Relaxed point defects in HfErN2 (R-3m)

Each is one defect in a periodic cell, named by the atoms that it adds and removes. Nearby atoms may have rearranged, and its site needn't be the most stable one. Unless it was free, the lattice is the bulk crystal's, which may come from another functional.

One N vacancy (Er16Hf16N31), relaxed in r2SCAN:
63
Lattice="6.5519 -3.7828 -5.4114 0 7.5655 -5.4114 6.5519 3.7828 5.4114" pbc="T T T"
Hf 6.552 3.783 -10.805
Er 6.552 0.025 -8.106
Er 3.297 5.662 -8.106
Er 9.806 5.662 -8.106
N 6.552 -1.892 -6.667
N 4.903 0.94 -6.657
N 8.201 0.94 -6.657
N 3.265 3.776 -6.657
N 9.839 3.776 -6.657
N 1.637 6.62 -6.667
N 4.914 6.633 -6.657
N 8.19 6.633 -6.657
N 11.467 6.62 -6.667
Hf 6.552 1.833 -5.376
Hf 3.301 1.906 -5.42
Hf 9.803 1.906 -5.42
Hf 4.863 4.758 -5.376
Hf 8.24 4.758 -5.376
Hf 6.552 7.537 -5.42
N 6.552 0.001 -4.156
N 4.905 2.832 -4.16
N 8.199 2.832 -4.16
N 3.277 5.673 -4.156
N 6.552 5.684 -4.16
N 9.827 5.673 -4.156
Er 6.552 -1.85 -2.742
Er 1.643 0.948 -2.703
Er 4.912 0.948 -2.702
Er 8.192 0.948 -2.702
Er 11.461 0.948 -2.703
Er 3.277 3.779 -2.702
Er 6.552 3.783 -2.738
Er 9.827 3.779 -2.702
Er 1.674 6.599 -2.742
Er 4.917 6.621 -2.702
Er 8.186 6.621 -2.702
Er 11.43 6.599 -2.742
Er 6.552 9.452 -2.703
N 3.279 1.893 -1.248
N 6.552 1.9 -1.24
N 9.825 1.893 -1.248
N 4.922 4.724 -1.24
N 8.182 4.724 -1.24
N 6.552 7.562 -1.248
Hf 3.278 0.002 0.001
Hf 9.826 0.002 0.001
Hf 1.64 2.838 0.001
Hf 4.91 2.835 -0.002
Hf 8.194 2.835 -0.002
Hf 11.464 2.838 0.001
Hf 6.552 5.678 -0.002
Hf 4.915 8.509 0.001
Hf 8.189 8.509 0.001
N 1.637 0.945 1.236
N 11.467 0.945 1.236
N 4.914 0.956 1.249
N 8.19 0.956 1.249
N 3.285 3.778 1.249
N 6.552 3.783 1.25
N 9.819 3.778 1.249
N 4.923 6.615 1.249
N 8.181 6.615 1.249
N 6.552 9.458 1.236
